Relaxed structures from a DFT study of XeF2 adsorbed on bare Cu2O(111)

They can include metastable forms and reference structures, such as a clean host or a free molecule. Learned potentials proposed many of the starting structures, and made any amorphous part.

A slab (Cu64F2O32Xe), relaxed in r2SCAN+rVV10 with the first 48 atoms held:
99
Lattice="11.9648 0 0 -5.9824 10.3618 0 0 0 30" pbc="T T F"
O 3.5 1.739 5
O 9.482 1.739 5
O 0.509 6.92 5
O 6.491 6.92 5
Cu -1.04 2.603 5.627
Cu 4.942 2.603 5.627
Cu -4.031 7.784 5.627
Cu 1.951 7.784 5.627
Cu 3.378 0.077 5.687
Cu 9.361 0.077 5.687
Cu 2.124 2.662 5.716
Cu 8.107 2.662 5.716
Cu 0.387 5.258 5.687
Cu 6.369 5.258 5.687
Cu -0.867 7.843 5.716
Cu 5.116 7.843 5.716
O 0.505 3.472 6.111
O 6.487 3.472 6.111
O -2.486 8.653 6.111
O 3.496 8.653 6.111
Cu -2.011 4.684 6.224
Cu 3.971 4.684 6.224
Cu -5.002 9.865 6.224
Cu 0.98 9.865 6.224
O -0.15 0.395 7.472
O 5.833 0.395 7.472
O -3.141 5.576 7.472
O 2.841 5.576 7.472
Cu 0.05 3.676 7.914
Cu 6.032 3.676 7.914
Cu -2.941 8.857 7.914
Cu 3.041 8.857 7.914
Cu 1.334 1.229 8.211
Cu 4.325 1.218 8.158
Cu 7.316 1.229 8.211
Cu 10.307 1.218 8.158
Cu -1.658 6.41 8.211
Cu 1.334 6.399 8.158
Cu 4.325 6.41 8.211
Cu 7.316 6.399 8.158
Cu 2.772 3.872 8.253
Cu 8.754 3.872 8.253
Cu -0.219 9.053 8.253
Cu 5.763 9.053 8.253
O 2.842 2.11 8.836
O 8.824 2.11 8.836
O -0.149 7.291 8.836
O 5.833 7.291 8.836
O -0.273 3.768 9.729
O 5.744 3.79 9.738
O 2.721 8.947 9.731
O -3.235 8.967 9.738
Cu 4.235 4.713 10.286
Cu 7.261 4.654 10.348
Cu -1.716 9.829 10.347
Cu -4.741 9.894 10.286
Cu -0.261 2.046 10.432
Cu -1.737 4.653 10.43
Cu 1.211 4.674 10.372
Cu 2.735 7.225 10.436
Cu 1.253 9.831 10.425
Cu 4.203 9.854 10.37
Cu 5.763 2.089 10.468
Cu -3.212 7.27 10.475
Cu 2.725 1.764 10.665
Cu 8.722 1.948 10.66
Cu 5.713 6.946 10.667
Cu -0.245 7.139 10.658
O 5.732 0.34 11.063
O 11.693 0.312 11.056
O 2.722 5.491 11.056
O 8.726 5.523 11.075
Cu 2.955 4.052 12.291
Cu 5.943 9.234 12.29
O 2.547 1.187 12.446
O 5.535 6.367 12.447
O 8.684 1.819 12.484
O -0.281 7.011 12.478
Cu 8.804 0.021 12.774
Cu 1.207 2.408 12.767
Cu 10.245 2.761 12.762
Cu 8.534 4.912 12.789
Cu -0.159 5.206 12.758
Cu 4.2 7.591 12.777
Cu 1.278 7.946 12.773
Cu -0.42 10.113 12.787
Cu 5.373 4.606 12.965
Cu 7.028 7.26 13.047
Cu -3.604 9.789 12.961
Cu 4.038 2.078 13.051
Cu 7.056 2.465 13.074
Cu -1.907 7.662 13.078
O -0.139 3.479 13.236
O 2.856 8.661 13.26
O 5.435 2.968 13.698
O -3.54 8.152 13.693
F 8.246 4.081 14.334
F -0.689 9.3 14.342
Xe -1.242 6.104 15.986

A slab (Cu64F2O32Xe), relaxed in r2SCAN+rVV10 with the first 48 atoms held:
99
Lattice="11.9648 0 0 -5.9824 10.3618 0 0 0 30" pbc="T T F"
O 3.5 1.739 5
O 9.482 1.739 5
O 0.509 6.92 5
O 6.491 6.92 5
Cu -1.04 2.603 5.627
Cu 4.942 2.603 5.627
Cu -4.031 7.784 5.627
Cu 1.951 7.784 5.627
Cu 3.378 0.077 5.687
Cu 9.361 0.077 5.687
Cu 2.124 2.662 5.716
Cu 8.107 2.662 5.716
Cu 0.387 5.258 5.687
Cu 6.369 5.258 5.687
Cu -0.867 7.843 5.716
Cu 5.116 7.843 5.716
O 0.505 3.472 6.111
O 6.487 3.472 6.111
O -2.486 8.653 6.111
O 3.496 8.653 6.111
Cu -2.011 4.684 6.224
Cu 3.971 4.684 6.224
Cu -5.002 9.865 6.224
Cu 0.98 9.865 6.224
O -0.15 0.395 7.472
O 5.833 0.395 7.472
O -3.141 5.576 7.472
O 2.841 5.576 7.472
Cu 0.05 3.676 7.914
Cu 6.032 3.676 7.914
Cu -2.941 8.857 7.914
Cu 3.041 8.857 7.914
Cu 1.334 1.229 8.211
Cu 4.325 1.218 8.158
Cu 7.316 1.229 8.211
Cu 10.307 1.218 8.158
Cu -1.658 6.41 8.211
Cu 1.334 6.399 8.158
Cu 4.325 6.41 8.211
Cu 7.316 6.399 8.158
Cu 2.772 3.872 8.253
Cu 8.754 3.872 8.253
Cu -0.219 9.053 8.253
Cu 5.763 9.053 8.253
O 2.842 2.11 8.836
O 8.824 2.11 8.836
O -0.149 7.291 8.836
O 5.833 7.291 8.836
O -0.249 3.76 9.747
O 5.69 3.894 9.731
O -3.207 8.946 9.745
O 2.709 9.043 9.729
Cu 4.275 9.866 10.302
Cu 1.215 9.974 10.31
Cu -0.194 2.039 10.438
Cu -1.733 4.633 10.409
Cu 1.247 4.649 10.397
Cu 7.217 4.665 10.418
Cu 4.196 4.758 10.407
Cu 2.711 7.312 10.368
Cu -4.683 9.813 10.443
Cu -1.758 9.912 10.391
Cu 5.737 2.194 10.464
Cu -3.217 7.226 10.459
Cu 8.617 1.857 10.647
Cu 2.872 2.159 10.669
Cu -0.297 7.089 10.669
Cu 5.731 7.312 10.661
O 2.685 5.607 11.032
O 11.762 0.305 11.071
O 5.701 0.458 11.06
O 8.728 5.474 11.077
Cu -0.007 9.553 12.426
O 8.422 1.613 12.471
O 2.918 2.172 12.506
O -0.49 6.765 12.481
O 5.646 7.391 12.497
Cu 2.907 0.35 12.747
Cu 4.842 10.322 12.694
Cu 1.193 2.739 12.768
Cu 7.177 2.914 12.847
Cu -1.851 7.938 12.825
Cu -4.719 8.249 12.772
Cu 10.031 2.42 12.863
Cu 4.405 3.161 12.921
Cu 8.928 5.006 12.895
Cu 3.263 5.4 12.902
Cu 5.723 5.612 12.928
Cu -0.503 4.97 12.951
Cu 4.001 8.006 13.04
Cu 2.429 10.209 13.041
Cu 1.037 7.605 13.139
O -3.192 9.017 13.31
O -0.421 3.214 13.386
O 5.889 3.949 13.55
F 1.507 5.514 13.683
O 2.449 8.553 13.758
Xe -3.007 5.227 15.379
F -3.257 5.673 17.573

A slab (Cu64F2O32Xe), relaxed in r2SCAN+rVV10 with the first 48 atoms held:
99
Lattice="11.9648 0 0 -5.9824 10.3618 0 0 0 30" pbc="T T F"
O 3.5 1.739 5
O 9.482 1.739 5
O 0.509 6.92 5
O 6.491 6.92 5
Cu -1.04 2.603 5.627
Cu 4.942 2.603 5.627
Cu -4.031 7.784 5.627
Cu 1.951 7.784 5.627
Cu 3.378 0.077 5.687
Cu 9.361 0.077 5.687
Cu 2.124 2.662 5.716
Cu 8.107 2.662 5.716
Cu 0.387 5.258 5.687
Cu 6.369 5.258 5.687
Cu -0.867 7.843 5.716
Cu 5.116 7.843 5.716
O 0.505 3.472 6.111
O 6.487 3.472 6.111
O -2.486 8.653 6.111
O 3.496 8.653 6.111
Cu -2.011 4.684 6.224
Cu 3.971 4.684 6.224
Cu -5.002 9.865 6.224
Cu 0.98 9.865 6.224
O -0.15 0.395 7.472
O 5.833 0.395 7.472
O -3.141 5.576 7.472
O 2.841 5.576 7.472
Cu 0.05 3.676 7.914
Cu 6.032 3.676 7.914
Cu -2.941 8.857 7.914
Cu 3.041 8.857 7.914
Cu 1.334 1.229 8.211
Cu 4.325 1.218 8.158
Cu 7.316 1.229 8.211
Cu 10.307 1.218 8.158
Cu -1.658 6.41 8.211
Cu 1.334 6.399 8.158
Cu 4.325 6.41 8.211
Cu 7.316 6.399 8.158
Cu 2.772 3.872 8.253
Cu 8.754 3.872 8.253
Cu -0.219 9.053 8.253
Cu 5.763 9.053 8.253
O 2.842 2.11 8.836
O 8.824 2.11 8.836
O -0.149 7.291 8.836
O 5.833 7.291 8.836
O 5.759 3.734 9.739
O -0.266 3.781 9.741
O -3.279 8.989 9.72
O 2.721 9.002 9.728
Cu 1.259 4.638 10.336
Cu 4.28 4.678 10.284
Cu -4.77 9.921 10.298
Cu -1.754 9.903 10.253
Cu -1.758 4.62 10.436
Cu 7.229 4.619 10.425
Cu -3.22 7.277 10.42
Cu 2.746 7.267 10.378
Cu 1.269 9.902 10.437
Cu 4.212 9.874 10.402
Cu 5.753 2.038 10.485
Cu -0.273 2.091 10.508
Cu 2.761 1.79 10.662
Cu 8.743 1.995 10.66
Cu -0.225 6.978 10.678
Cu 5.694 7.082 10.678
O 2.77 5.512 10.905
O 8.712 5.535 11.049
O 5.705 0.306 11.105
O 11.691 0.35 11.106
Cu -0.651 9.264 12.332
O 2.732 1.211 12.447
Cu 5.975 9.322 12.357
O 8.716 1.908 12.486
Cu 3.036 4.324 12.457
O -0.25 6.545 12.493
O 5.538 6.695 12.503
Cu 8.613 0.092 12.657
Cu 10.278 2.872 12.732
Cu 1.347 2.405 12.768
Cu 8.713 4.969 12.789
Cu 1.153 7.725 12.791
Cu 4.053 7.77 12.807
Cu 4.159 2.27 12.932
Cu 7.116 2.715 12.895
Cu 5.504 4.898 12.899
Cu -3.266 9.772 12.891
Cu -1.819 7.337 13.023
Cu 7.141 7.409 13.055
O 2.587 8.757 13.204
O -0.078 3.343 13.348
Cu 0.785 4.925 13.252
O 5.523 3.229 13.559
F 2.306 5.994 13.658
O -3.306 8.139 13.669
F 8.769 4.243 14.395
Xe -0.782 6.072 16.056

A slab (Cu64F2O32Xe), relaxed in r2SCAN+rVV10 with the first 48 atoms held:
99
Lattice="11.9648 0 0 -5.9824 10.3618 0 0 0 30" pbc="T T F"
O 3.5 1.739 5
O 9.482 1.739 5
O 0.509 6.92 5
O 6.491 6.92 5
Cu -1.04 2.603 5.627
Cu 4.942 2.603 5.627
Cu -4.031 7.784 5.627
Cu 1.951 7.784 5.627
Cu 3.378 0.077 5.687
Cu 9.361 0.077 5.687
Cu 2.124 2.662 5.716
Cu 8.107 2.662 5.716
Cu 0.387 5.258 5.687
Cu 6.369 5.258 5.687
Cu -0.867 7.843 5.716
Cu 5.116 7.843 5.716
O 0.505 3.472 6.111
O 6.487 3.472 6.111
O -2.486 8.653 6.111
O 3.496 8.653 6.111
Cu -2.011 4.684 6.224
Cu 3.971 4.684 6.224
Cu -5.002 9.865 6.224
Cu 0.98 9.865 6.224
O -0.15 0.395 7.472
O 5.833 0.395 7.472
O -3.141 5.576 7.472
O 2.841 5.576 7.472
Cu 0.05 3.676 7.914
Cu 6.032 3.676 7.914
Cu -2.941 8.857 7.914
Cu 3.041 8.857 7.914
Cu 1.334 1.229 8.211
Cu 4.325 1.218 8.158
Cu 7.316 1.229 8.211
Cu 10.307 1.218 8.158
Cu -1.658 6.41 8.211
Cu 1.334 6.399 8.158
Cu 4.325 6.41 8.211
Cu 7.316 6.399 8.158
Cu 2.772 3.872 8.253
Cu 8.754 3.872 8.253
Cu -0.219 9.053 8.253
Cu 5.763 9.053 8.253
O 2.842 2.11 8.836
O 8.824 2.11 8.836
O -0.149 7.291 8.836
O 5.833 7.291 8.836
O -0.241 3.768 9.736
O 5.717 3.782 9.735
O -3.232 8.95 9.735
O 2.723 8.965 9.734
Cu 7.244 4.693 10.27
Cu 4.251 9.875 10.27
Cu -0.217 2.048 10.441
Cu 1.248 4.635 10.42
Cu -1.702 4.692 10.385
Cu 4.221 4.662 10.356
Cu -3.206 7.229 10.437
Cu -1.745 9.817 10.425
Cu 1.227 9.847 10.355
Cu -4.693 9.876 10.385
Cu 5.723 2.087 10.477
Cu 2.732 7.267 10.472
Cu 8.816 1.767 10.67
Cu 2.802 1.962 10.66
Cu 5.818 6.944 10.668
Cu -0.181 7.136 10.662
O 5.735 0.338 11.071
O 11.731 0.312 11.056
O 2.746 5.518 11.065
O 8.742 5.494 11.056
Cu 8.524 4.049 12.288
Cu 5.532 9.226 12.285
O 8.942 1.185 12.453
O 2.763 1.839 12.479
O 5.942 6.361 12.451
O -0.22 7.015 12.486
Cu 2.635 0.035 12.762
Cu 10.271 2.416 12.789
Cu 1.213 2.786 12.778
Cu 2.916 4.934 12.791
Cu -0.342 5.217 12.78
Cu 7.276 7.588 12.78
Cu -1.775 7.963 12.763
Cu -0.052 10.102 12.789
Cu 7.44 2.071 13.041
Cu 6.109 4.598 12.957
Cu 4.445 7.251 13.042
Cu 3.117 9.783 12.96
Cu 4.401 2.48 13.061
Cu 1.417 7.653 13.059
O -0.363 3.498 13.278
O -3.355 8.672 13.253
O 6.035 2.957 13.678
O 3.043 8.14 13.681
F 3.194 4.133 14.348
F 0.246 9.292 14.34
Xe 3.711 0.922 15.988

A slab (Cu64F2O32Xe), relaxed in r2SCAN+rVV10 with the first 48 atoms held:
99
Lattice="11.9648 0 0 -5.9824 10.3618 0 0 0 30" pbc="T T F"
O 3.5 1.739 5
O 9.482 1.739 5
O 0.509 6.92 5
O 6.491 6.92 5
Cu -1.04 2.603 5.627
Cu 4.942 2.603 5.627
Cu -4.031 7.784 5.627
Cu 1.951 7.784 5.627
Cu 3.378 0.077 5.687
Cu 9.361 0.077 5.687
Cu 2.124 2.662 5.716
Cu 8.107 2.662 5.716
Cu 0.387 5.258 5.687
Cu 6.369 5.258 5.687
Cu -0.867 7.843 5.716
Cu 5.116 7.843 5.716
O 0.505 3.472 6.111
O 6.487 3.472 6.111
O -2.486 8.653 6.111
O 3.496 8.653 6.111
Cu -2.011 4.684 6.224
Cu 3.971 4.684 6.224
Cu -5.002 9.865 6.224
Cu 0.98 9.865 6.224
O -0.15 0.395 7.472
O 5.833 0.395 7.472
O -3.141 5.576 7.472
O 2.841 5.576 7.472
Cu 0.05 3.676 7.914
Cu 6.032 3.676 7.914
Cu -2.941 8.857 7.914
Cu 3.041 8.857 7.914
Cu 1.334 1.229 8.211
Cu 4.325 1.218 8.158
Cu 7.316 1.229 8.211
Cu 10.307 1.218 8.158
Cu -1.658 6.41 8.211
Cu 1.334 6.399 8.158
Cu 4.325 6.41 8.211
Cu 7.316 6.399 8.158
Cu 2.772 3.872 8.253
Cu 8.754 3.872 8.253
Cu -0.219 9.053 8.253
Cu 5.763 9.053 8.253
O 2.842 2.11 8.836
O 8.824 2.11 8.836
O -0.149 7.291 8.836
O 5.833 7.291 8.836
O -0.214 3.764 9.746
O 5.701 3.859 9.729
O -3.242 8.939 9.747
O 2.704 9.073 9.732
Cu 7.267 4.683 10.301
Cu 4.207 4.791 10.311
Cu 5.703 2.128 10.368
Cu -1.691 4.629 10.443
Cu 1.235 4.73 10.391
Cu -3.187 7.217 10.435
Cu -4.725 9.814 10.412
Cu -1.745 9.828 10.396
Cu 4.229 9.846 10.421
Cu 1.208 9.936 10.405
Cu -0.224 2.045 10.462
Cu 2.75 7.373 10.465
Cu 5.626 7.034 10.646
Cu 2.694 1.908 10.669
Cu 8.726 2.129 10.661
Cu -0.111 7.332 10.668
O 5.678 0.422 11.029
O 11.72 0.294 11.085
O 8.772 5.483 11.069
O 2.712 5.636 11.061
Cu 2.982 4.365 12.425
O 2.503 1.579 12.481
O 8.642 2.205 12.497
O 5.435 6.786 12.47
O -0.06 7.341 12.505
Cu 7.837 5.13 12.693
Cu 1.142 2.748 12.834
Cu -1.723 3.06 12.777
Cu -0.075 5.519 12.752
Cu -1.786 7.911 12.761
Cu 4.189 8.088 12.844
Cu 6.259 0.209 12.897
Cu 8.718 0.426 12.928
Cu 7.048 7.59 12.853
Cu 1.422 8.335 12.922
Cu -3.487 10.143 12.942
Cu 5.944 10.178 12.899
Cu 6.996 2.817 13.038
Cu 5.423 5.021 13.039
Cu 4.03 2.418 13.137
O -0.197 3.827 13.323
O -3.401 8.385 13.372
O 2.904 9.125 13.55
F 4.503 0.326 13.678
O 5.443 3.364 13.756
Xe 5.993 10.264 15.391
F 11.761 0.135 17.619

A slab (Cu64F2O32Xe), relaxed in r2SCAN+rVV10 with the first 48 atoms held:
99
Lattice="11.9648 0 0 -5.9824 10.3618 0 0 0 30" pbc="T T F"
O 3.5 1.739 5
O 9.482 1.739 5
O 0.509 6.92 5
O 6.491 6.92 5
Cu -1.04 2.603 5.627
Cu 4.942 2.603 5.627
Cu -4.031 7.784 5.627
Cu 1.951 7.784 5.627
Cu 3.378 0.077 5.687
Cu 9.361 0.077 5.687
Cu 2.124 2.662 5.716
Cu 8.107 2.662 5.716
Cu 0.387 5.258 5.687
Cu 6.369 5.258 5.687
Cu -0.867 7.843 5.716
Cu 5.116 7.843 5.716
O 0.505 3.472 6.111
O 6.487 3.472 6.111
O -2.486 8.653 6.111
O 3.496 8.653 6.111
Cu -2.011 4.684 6.224
Cu 3.971 4.684 6.224
Cu -5.002 9.865 6.224
Cu 0.98 9.865 6.224
O -0.15 0.395 7.472
O 5.833 0.395 7.472
O -3.141 5.576 7.472
O 2.841 5.576 7.472
Cu 0.05 3.676 7.914
Cu 6.032 3.676 7.914
Cu -2.941 8.857 7.914
Cu 3.041 8.857 7.914
Cu 1.334 1.229 8.211
Cu 4.325 1.218 8.158
Cu 7.316 1.229 8.211
Cu 10.307 1.218 8.158
Cu -1.658 6.41 8.211
Cu 1.334 6.399 8.158
Cu 4.325 6.41 8.211
Cu 7.316 6.399 8.158
Cu 2.772 3.872 8.253
Cu 8.754 3.872 8.253
Cu -0.219 9.053 8.253
Cu 5.763 9.053 8.253
O 2.842 2.11 8.836
O 8.824 2.11 8.836
O -0.149 7.291 8.836
O 5.833 7.291 8.836
O -0.269 3.832 9.735
O 5.718 3.765 9.749
O 2.783 8.969 9.744
O -3.271 9.074 9.723
Cu 7.216 4.719 10.297
Cu 5.78 2.04 10.411
Cu -1.744 4.743 10.386
Cu 1.241 4.661 10.434
Cu 4.233 4.655 10.4
Cu 2.77 7.261 10.444
Cu -3.257 7.354 10.415
Cu -4.747 9.946 10.427
Cu -1.736 9.866 10.408
Cu 4.258 9.88 10.395
Cu -0.241 2.126 10.471
Cu 1.3 9.791 10.471
Cu 5.749 7.02 10.64
Cu 8.705 1.866 10.651
Cu 2.731 2.136 10.677
Cu -0.221 7.298 10.665
O 8.705 5.608 10.994
O 5.785 0.313 11.079
O 11.694 0.4 11.122
O 2.75 5.533 11.081
O 8.638 1.642 12.481
O 2.66 2.174 12.509
Cu 8.316 4.592 12.543
O 5.747 6.781 12.46
O -0.361 7.297 12.492
Cu 7.119 7.962 12.731
Cu -1.933 8.215 12.727
Cu 2.574 0.355 12.758
Cu 5.277 0.513 12.82
Cu 10.038 2.797 12.78
Cu 1.047 3.014 12.76
Cu 2.929 5.082 12.845
Cu -0.445 5.483 12.762
Cu 5.436 9.914 12.808
Cu 1.296 7.96 12.901
Cu 2.831 10.234 12.917
Cu 4.254 7.723 12.955
Cu 7.193 2.576 13.128
Cu 5.864 5.052 13.057
O -3.478 8.987 13.226
O -0.509 3.766 13.265
Cu 4.222 2.807 13.394
O 2.827 8.578 13.604
O 5.868 3.477 13.894
F 4.585 0.91 14.43
F 3.108 4.311 14.457
Xe 11.798 0.276 15.378

A slab (Cu64F2O32Xe), relaxed in r2SCAN+rVV10 with the first 48 atoms held:
99
Lattice="11.9648 0 0 -5.9824 10.3618 0 0 0 30" pbc="T T F"
O 3.5 1.739 5
O 9.482 1.739 5
O 0.509 6.92 5
O 6.491 6.92 5
Cu -1.04 2.603 5.627
Cu 4.942 2.603 5.627
Cu -4.031 7.784 5.627
Cu 1.951 7.784 5.627
Cu 3.378 0.077 5.687
Cu 9.361 0.077 5.687
Cu 2.124 2.662 5.716
Cu 8.107 2.662 5.716
Cu 0.387 5.258 5.687
Cu 6.369 5.258 5.687
Cu -0.867 7.843 5.716
Cu 5.116 7.843 5.716
O 0.505 3.472 6.111
O 6.487 3.472 6.111
O -2.486 8.653 6.111
O 3.496 8.653 6.111
Cu -2.011 4.684 6.224
Cu 3.971 4.684 6.224
Cu -5.002 9.865 6.224
Cu 0.98 9.865 6.224
O -0.15 0.395 7.472
O 5.833 0.395 7.472
O -3.141 5.576 7.472
O 2.841 5.576 7.472
Cu 0.05 3.676 7.914
Cu 6.032 3.676 7.914
Cu -2.941 8.857 7.914
Cu 3.041 8.857 7.914
Cu 1.334 1.229 8.211
Cu 4.325 1.218 8.158
Cu 7.316 1.229 8.211
Cu 10.307 1.218 8.158
Cu -1.658 6.41 8.211
Cu 1.334 6.399 8.158
Cu 4.325 6.41 8.211
Cu 7.316 6.399 8.158
Cu 2.772 3.872 8.253
Cu 8.754 3.872 8.253
Cu -0.219 9.053 8.253
Cu 5.763 9.053 8.253
O 2.842 2.11 8.836
O 8.824 2.11 8.836
O -0.149 7.291 8.836
O 5.833 7.291 8.836
O -0.301 3.829 9.727
O 5.718 3.751 9.748
O 2.81 8.972 9.745
O -3.294 9.059 9.721
Cu 7.211 4.711 10.291
Cu 5.778 2.023 10.406
Cu 4.226 4.641 10.381
Cu -1.768 4.745 10.393
Cu 1.206 4.659 10.429
Cu -3.276 7.34 10.415
Cu 2.772 7.263 10.441
Cu -1.754 9.847 10.402
Cu -4.753 9.95 10.435
Cu 4.279 9.896 10.394
Cu -0.265 2.135 10.483
Cu 1.312 9.775 10.461
Cu 5.724 6.993 10.638
Cu 8.699 1.867 10.653
Cu 2.753 2.115 10.681
Cu -0.253 7.281 10.664
O 5.783 0.286 11.049
O 2.732 5.522 11.042
O 8.684 5.602 11.02
O 11.707 0.417 11.147
O 8.645 1.599 12.482
O 2.642 2.114 12.519
Cu 8.303 4.521 12.529
O 5.709 6.704 12.457
O -0.393 7.289 12.492
Cu 2.521 0.288 12.74
Cu 1.043 3.007 12.73
Cu -1.98 8.191 12.719
Cu 5.271 0.464 12.789
Cu 10.04 2.765 12.781
Cu 2.905 5.053 12.801
Cu -0.471 5.469 12.75
Cu 7.073 7.89 12.753
Cu 5.395 9.781 12.752
Cu 1.276 7.945 12.878
Cu 2.832 10.185 12.917
Cu 4.216 7.644 12.969
Cu 7.19 2.51 13.143
Cu 5.86 4.981 13.073
O -0.513 3.751 13.259
O -3.534 8.928 13.251
Cu 4.2 2.745 13.44
O 2.807 8.531 13.616
O 5.86 3.406 13.922
F 4.545 0.869 14.389
F 3.131 4.256 14.403
Xe -0.174 0.319 15.345
